Relaxed surfaces of W7Nb (Im-3m)

Miller indices refer to the conventional cell with roughly a = 6.4 Å. A slab's termination, or an adsorbate's site, needn't be the most stable one. Unless it was free, the lattice is the bulk crystal's, which may come from another functional.

A (110) slab (3 Nb and 21 W atoms), relaxed in r2SCAN with the first 8 atoms held:
24
Lattice="5.51 0 0 -1.8367 5.1949 0 0 0 26.0272" pbc="T T F"
Nb 0 0 11.889
W 2.755 0 11.889
W -0.918 2.597 11.889
W 1.837 2.597 11.889
W 0.918 1.299 14.138
W 3.673 1.299 14.138
W 0 3.896 14.138
W 2.755 3.896 14.138
Nb 1.837 2.597 7.341
W 0 0 7.48
W 2.755 0 7.492
W -0.918 2.597 7.492
W 0.919 1.299 9.626
W 3.662 1.307 9.627
W 0.012 3.888 9.627
W 2.755 3.896 9.626
W 0 0 16.404
W 2.755 0 16.402
W -0.918 2.597 16.402
Nb 1.837 2.597 16.393
W 0.91 1.287 18.581
W 3.675 1.297 18.562
W -0.002 3.898 18.562
W 2.763 3.908 18.581

A (211) slab (4 Nb and 28 W atoms), relaxed in r2SCAN with the first 16 atoms held:
32
Lattice="5.51 0 0 0 8.9978 0 0 0 23.871" pbc="T T F"
W 0 0 9.987
W 2.755 0 9.987
Nb 0 4.499 9.987
W 2.755 4.499 9.987
W 0.918 2.249 11.286
W 3.673 2.249 11.286
W 0.918 6.748 11.286
W 3.673 6.748 11.286
Nb 1.837 0 12.585
W 4.592 0 12.585
W 1.837 4.499 12.585
W 4.592 4.499 12.585
W 0 2.249 13.884
W 2.755 2.249 13.884
W 0 6.748 13.884
W 2.755 6.748 13.884
Nb 3.577 0 7.468
W 0.812 0 7.601
W 0.855 4.499 7.55
W 3.554 4.499 7.576
W 1.804 2.252 8.694
W 4.555 2.258 8.689
W 1.804 6.746 8.694
W 4.555 6.74 8.689
W 0.97 0 15.197
W 3.717 0 15.169
W 0.942 4.499 15.187
Nb 3.702 4.499 15.232
W 1.932 2.225 16.29
W 4.712 2.183 16.3
W 1.932 6.772 16.29
W 4.712 6.815 16.3

A (321) slab (7 Nb and 49 W atoms), relaxed in r2SCAN with the first 20 atoms held:
56
Lattice="5.51 0 0 -1.8367 13.7443 0 0 0 26.6829" pbc="T T F"
W 1.837 0.982 11.641
W 4.592 0.982 11.641
W 0.918 7.854 11.641
Nb 3.673 7.854 11.641
W 1.837 5.4 12.491
W 4.592 5.4 12.491
W 0.918 12.272 12.491
W 3.673 12.272 12.491
Nb 0 2.945 13.341
W 2.755 2.945 13.341
W -0.918 9.817 13.341
W 1.837 9.817 13.341
W 0.918 0.491 14.192
W 3.673 0.491 14.192
W 0 7.363 14.192
W 2.755 7.363 14.192
W 0.918 4.909 15.042
W 3.673 4.909 15.042
Nb 0 11.781 15.042
W 2.755 11.781 15.042
W -0.088 13.175 7.593
W 2.715 13.179 7.576
Nb 1.747 3.919 8.305
W 0.85 10.773 8.329
W 3.613 10.786 8.335
W 4.502 3.892 8.446
W -0.017 1.468 9.08
W 2.729 1.46 9.071
W -0.928 8.359 9.128
W 1.816 8.356 9.156
W 0.001 5.923 9.918
W 2.756 5.927 9.909
W -0.926 12.75 9.956
Nb 1.83 12.758 9.958
W 0.939 3.446 10.776
W 3.678 3.444 10.782
W -0.019 10.292 10.788
W 2.738 10.292 10.787
W 1.863 2.457 15.895
W 4.609 2.462 15.9
W 0.898 9.31 15.9
W 3.653 9.319 15.895
W 2.763 0.017 16.738
W 5.504 0.015 16.734
Nb 1.829 6.836 16.816
W 4.583 6.842 16.774
W 0.021 4.39 17.506
W 2.78 4.37 17.508
W -0.884 11.297 17.622
W 1.865 11.297 17.6
W 0.957 1.947 18.335
W 0.079 8.899 18.264
W 2.859 8.935 18.276
Nb 3.719 2.001 18.469
W 0.064 13.313 19.086
W 2.822 13.272 19.088

A (310) slab (6 Nb and 42 W atoms), relaxed in r2SCAN with the first 16 atoms held:
48
Lattice="6.3624 0 0 -3.1812 10.0598 0 0 0 25.8458" pbc="T T F"
W 1.591 3.018 11.414
W 4.772 3.018 11.414
W 0 8.048 11.414
Nb 3.181 8.048 11.414
W 0 1.006 12.42
W 3.181 1.006 12.42
W -1.591 6.036 12.42
W 1.591 6.036 12.42
Nb 0 4.024 13.426
W 3.181 4.024 13.426
W -1.591 9.054 13.426
W 1.591 9.054 13.426
W 1.591 2.012 14.432
W 4.772 2.012 14.432
W 0 7.042 14.432
W 3.181 7.042 14.432
Nb 0 5.994 7.469
W 1.551 0.891 7.578
W 4.811 0.891 7.578
W 3.181 5.93 7.612
W 1.579 4.082 8.411
W 4.783 4.082 8.411
W 0 9.109 8.411
W 3.181 9.089 8.412
W 0 2.021 9.372
Nb 3.181 2.033 9.367
W -1.583 7.05 9.375
W 1.583 7.05 9.375
W 1.592 0 10.427
W 4.77 0 10.427
W 0 5.034 10.414
W 3.181 5.026 10.431
W 0 0.005 15.416
Nb 3.181 0.002 15.416
W 1.601 5.042 15.432
W 4.762 5.042 15.432
W 0 2.996 16.444
W 3.181 3.015 16.455
W -1.594 8.038 16.474
W 1.594 8.038 16.474
W 0 5.963 17.413
W 1.594 0.968 17.46
W 4.769 0.968 17.46
Nb 3.181 5.998 17.555
W 1.52 4.016 18.252
W 4.842 4.016 18.252
W 0 9.096 18.254
W 3.181 9.195 18.255
